Relaxed crystal structures

Y2MgTe4 (R-3m), relaxed in r2SCAN+rVV10:
{"group": "R-3m", "cell": {"a": 4.316, "c": 41.792}, "sites": [["Mg", "3a", 0, 0, 0], ["Y", "6c", 0, 0, 0.422], ["Te", "6c", 0, 0, 0.1269], ["Te", "6c", 0, 0, 0.2938]]}

Mg2Sc2Te5 (P63/mmc), relaxed in r2SCAN+rVV10:
{"group": "P6_3/mmc", "cell": {"a": 4.162, "c": 33.91}, "sites": [["Mg", "4e", 0, 0, 0.1995], ["Sc", "4e", 0, 0, 0.0931], ["Te", "2c", "1/3", "2/3", 0.25], ["Te", "4f", "1/3", "2/3", 0.6492], ["Te", "4f", "1/3", "2/3", 0.0489]]}

Y2MgHfTe6 (P-31m), relaxed in r2SCAN+rVV10:
{"group": "P-31m", "cell": {"a": 7.305, "c": 13.698}, "sites": [["Mg", "2c", "1/3", "2/3", 0], ["Hf", "2e", 0, 0, 0.26], ["Y", "4h", "1/3", "2/3", 0.2616], ["Te", "6k", 0.3233, 0, 0.122], ["Te", "6k", 0.6878, 0, 0.3806]]}

CaY2ThTe6 (P-31m), relaxed in r2SCAN+rVV10:
{"group": "P-31m", "cell": {"a": 7.618, "c": 14.356}, "sites": [["Ca", "2c", "1/3", "2/3", 0], ["Th", "2e", 0, 0, 0.2643], ["Y", "4h", "1/3", "2/3", 0.2723], ["Te", "6k", 0.3423, 0, 0.1349], ["Te", "6k", 0.6681, 0, 0.3843]]}

MgSc2HfTe6 (P-31m), relaxed in r2SCAN+rVV10:
{"group": "P-31m", "cell": {"a": 7.093, "c": 13.52}, "sites": [["Mg", "2c", "1/3", "2/3", 0], ["Hf", "2e", 0, 0, 0.2627], ["Sc", "4h", "1/3", "2/3", 0.2602], ["Te", "6k", 0.328, 0, 0.1266], ["Te", "6k", 0.6716, 0, 0.3789]]}

MgTe (P-3m1), relaxed in r2SCAN+rVV10:
{"group": "P-3m1", "cell": {"a": 4.657, "c": 7.042}, "sites": [["Mg", "2d", "1/3", "2/3", 0.8459], ["Te", "2d", "1/3", "2/3", 0.257]]}

MgSc2ZrTe6 (P-31m), relaxed in r2SCAN+rVV10:
{"group": "P-31m", "cell": {"a": 7.104, "c": 13.528}, "sites": [["Mg", "2c", "1/3", "2/3", 0], ["Zr", "2e", 0, 0, 0.2646], ["Sc", "4h", "1/3", "2/3", 0.2599], ["Te", "6k", 0.3294, 0, 0.1265], ["Te", "6k", 0.6684, 0, 0.38]]}

CaSc2HfTe6 (P-31m), relaxed in r2SCAN+rVV10:
{"group": "P-31m", "cell": {"a": 7.149, "c": 14.033}, "sites": [["Ca", "2c", "1/3", "2/3", 0], ["Hf", "2e", 0, 0, 0.2728], ["Sc", "4h", "1/3", "2/3", 0.2697], ["Te", "6k", 0.3269, 0, 0.1424], ["Te", "6k", 0.6713, 0, 0.383]]}

MgSc2HfTe6 (P-31m), relaxed in r2SCANh:
{"group": "P-31m", "cell": {"a": 7.136, "c": 13.775}, "sites": [["Mg", "2c", "1/3", "2/3", 0], ["Hf", "2e", 0, 0, 0.2582], ["Sc", "4h", "1/3", "2/3", 0.2566], ["Te", "6k", 0.3296, 0, 0.1252], ["Te", "6k", 0.6725, 0, 0.3717]]}

MgSc2HfTe6 (P-31c), relaxed in r2SCAN+rVV10:
{"group": "P-31c", "cell": {"a": 7.076, "c": 13.649}, "sites": [["Hf", "2b", 0, 0, 0], ["Mg", "2c", "1/3", "2/3", 0.25], ["Sc", "4f", "1/3", "2/3", 0.9955], ["Te", "12i", 0.3276, -0.0008, 0.1249]]}

MgSc2HfTe6 (I41/amd), relaxed in r2SCAN+rVV10:
{"group": "I4_1/amd", "origin": 2, "cell": {"a": 8.448, "c": 35.644}, "sites": [["Mg", "8e", 0, 0.25, 0.2041], ["Hf", "8c", 0, 0, 0], ["Sc", "16h", 0, 0.9834, 0.334], ["Te", "16h", 0, 0.9869, 0.2514], ["Te", "16h", 0, -0.0005, 0.0804], ["Te", "16h", 0, 0.023, 0.4152]]}

MgSc2HfTe6 (Fdd2), relaxed in r2SCAN+rVV10:
{"group": "Fdd2", "cell": {"a": 8.235, "b": 11.719, "c": 24.624}, "sites": [["Hf", "8a", 0, 0, 0.25], ["Sc", "8a", 0, 0, 0.0822], ["Sc", "8a", 0, 0, 0.9183], ["Mg", "8a", 0, 0, 0.7525], ["Te", "16b", -0.0029, 0.2497, 0.0832], ["Te", "16b", -0.0044, 0.2452, 0.25], ["Te", "16b", -0.0018, 0.2485, 0.9174]]}

Sc2Te3 (P-31c), relaxed in r2SCAN+rVV10:
{"group": "P-31c", "cell": {"a": 7.138, "c": 13.575}, "sites": [["Sc", "2b", 0, 0, 0], ["Sc", "2c", "1/3", "2/3", 0.25], ["Sc", "4f", "1/3", "2/3", 0.9923], ["Te", "12i", 0.3288, -0.0058, 0.1251]]}
